Relaxed structures from a DFT study of As on N's site in GaAl7N8 (Cm)

They can include metastable forms and reference structures, such as a clean host or a free molecule. Learned potentials proposed many of the starting structures, and made any amorphous part.

A periodic cell (Al28AsGa4N31, charge +6), relaxed in r2SCAN:
64
Lattice="-5.0094 -6.2314 -5.3961 5.0094 -6.2314 5.3961 -5.0098 -6.2314 5.3975" pbc="T T T"
Al -3.521 -6.241 -3.197
Al -5.162 -8.015 -2.657
N -4.817 -6.241 -1.851
N -4.37 -9.399 -1.795
Al -2.502 -9.378 -1.743
As -1.653 -6.243 -1.421
N -6.9 -12.473 0.043
Al -4.978 -12.473 0.012
N -1.951 -12.474 0.022
Ga -4.972 -9.351 0.01
N -1.855 -9.373 0.036
N -6.905 -9.313 0.002
N -1.855 -3.111 0.037
Al 0.049 -9.382 0.053
Al -4.98 -6.241 0.063
Al 0.049 -3.102 0.053
Al -7.359 -10.849 0.809
N -4.419 -10.941 0.944
Al -2.537 -10.943 0.901
N -4.36 -7.752 0.939
N 0.666 -7.883 0.981
N 0.666 -4.601 0.981
N 0.729 -10.996 1.067
Al -2.554 -8.044 1.082
Al -2.555 -4.44 1.082
N 0.729 -1.487 1.067
Al -4.914 -14.106 2.7
N -2.001 -14.087 2.701
N -2.002 -10.859 2.701
Al -4.914 -10.84 2.701
Al -0.153 -10.699 2.739
Al -4.999 -7.778 2.749
Al 0.027 -7.762 2.746
Al 0.027 -4.722 2.746
N -6.992 -13.91 2.766
N -6.992 -11.037 2.767
N -1.874 -7.799 2.751
N -1.874 -4.685 2.751
Al -2.542 -15.605 3.648
Al -1.899 -12.473 3.587
Al -2.542 -9.341 3.649
N 0.639 -9.316 3.601
N -4.364 -6.242 3.594
Al -2.487 -6.242 3.617
N 0.617 -6.242 3.63
Al 2.508 -6.242 3.61
N -4.424 -15.616 3.655
N -4.804 -12.473 3.667
N -4.424 -9.33 3.655
Al 2.508 -9.338 3.654
N -1.896 -9.401 5.399
Ga 0.037 -9.363 5.405
Ga 4.962 -6.242 5.351
Ga -4.265 -12.474 5.489
N -2.002 -12.473 5.458
Al -2.351 -7.865 6.206
N 0.649 -10.962 6.335
N 0.591 -7.773 6.339
Al 2.473 -7.773 6.298
Al -2.434 -14.091 6.4
Al -2.434 -10.856 6.399
Al 0.01 -10.937 8.145
N -1.863 -14.053 8.153
N -1.863 -10.894 8.153

A periodic cell (Al28AsGa4N31, charge +3, atomic moments summing to 2 μB), relaxed in r2SCAN:
64
Lattice="-5.0094 -6.2314 -5.3961 5.0094 -6.2314 5.3961 -5.0098 -6.2314 5.3975" pbc="T T T"
Al -5.037 -7.831 -2.723
Al -2.685 -6.231 -2.232
N -4.389 -9.341 -1.84
Al -2.508 -9.349 -1.804
N -4.488 -6.231 -1.825
Ga -5.031 -9.382 -0.032
N -1.906 -9.393 0
N -6.957 -9.337 -0.002
As -1.782 -6.231 -0.013
N -1.906 -3.069 0
Al -7.521 -10.892 0.841
Al -2.518 -10.959 0.899
N -4.399 -10.939 0.909
N 0.616 -10.878 0.915
N -4.458 -7.776 0.937
N 0.616 -1.585 0.916
N 0.668 -7.867 0.95
N 0.668 -4.596 0.95
Al -2.664 -8.145 1.116
Al -2.664 -4.317 1.116
N -6.912 -14.043 2.653
Al -5.005 -14.027 2.682
N -1.906 -14.036 2.682
N -6.912 -10.882 2.653
Al -5.005 -10.898 2.682
N -1.906 -10.889 2.682
Al -0.027 -10.863 2.674
Al 0.006 -7.791 2.715
Al 0.006 -4.671 2.715
Al -5.036 -7.783 2.754
N -1.904 -7.825 2.753
N -1.904 -4.637 2.753
N -4.331 -12.462 3.495
Al -2.417 -12.462 3.539
N -4.428 -15.566 3.602
Al -2.533 -15.532 3.637
N -4.428 -9.359 3.602
Al -2.533 -9.393 3.637
N 0.62 -9.352 3.556
Al 2.501 -9.345 3.593
N -4.387 -6.231 3.562
Al -2.506 -6.231 3.601
N 0.575 -6.231 3.587
Al 2.477 -6.231 3.595
Al -5.003 -15.588 5.399
Ga -4.405 -12.462 5.391
N -1.962 -12.462 5.405
Al -0.013 -12.463 5.401
N -1.948 -9.356 5.394
Al -5.003 -9.338 5.399
Ga -0.022 -9.312 5.364
Ga -5.01 -6.231 5.395
N -1.912 -6.231 5.392
Al -0.01 -6.231 5.386
N 3.062 -6.231 5.378
Al -2.512 -7.801 6.237
N 0.551 -10.918 6.333
N 0.61 -7.755 6.305
Al 2.491 -7.735 6.295
Al -2.43 -14.061 6.353
Al -2.43 -10.864 6.353
N -1.902 -14.018 8.13
N -1.902 -10.907 8.13
Al -0.026 -10.911 8.15
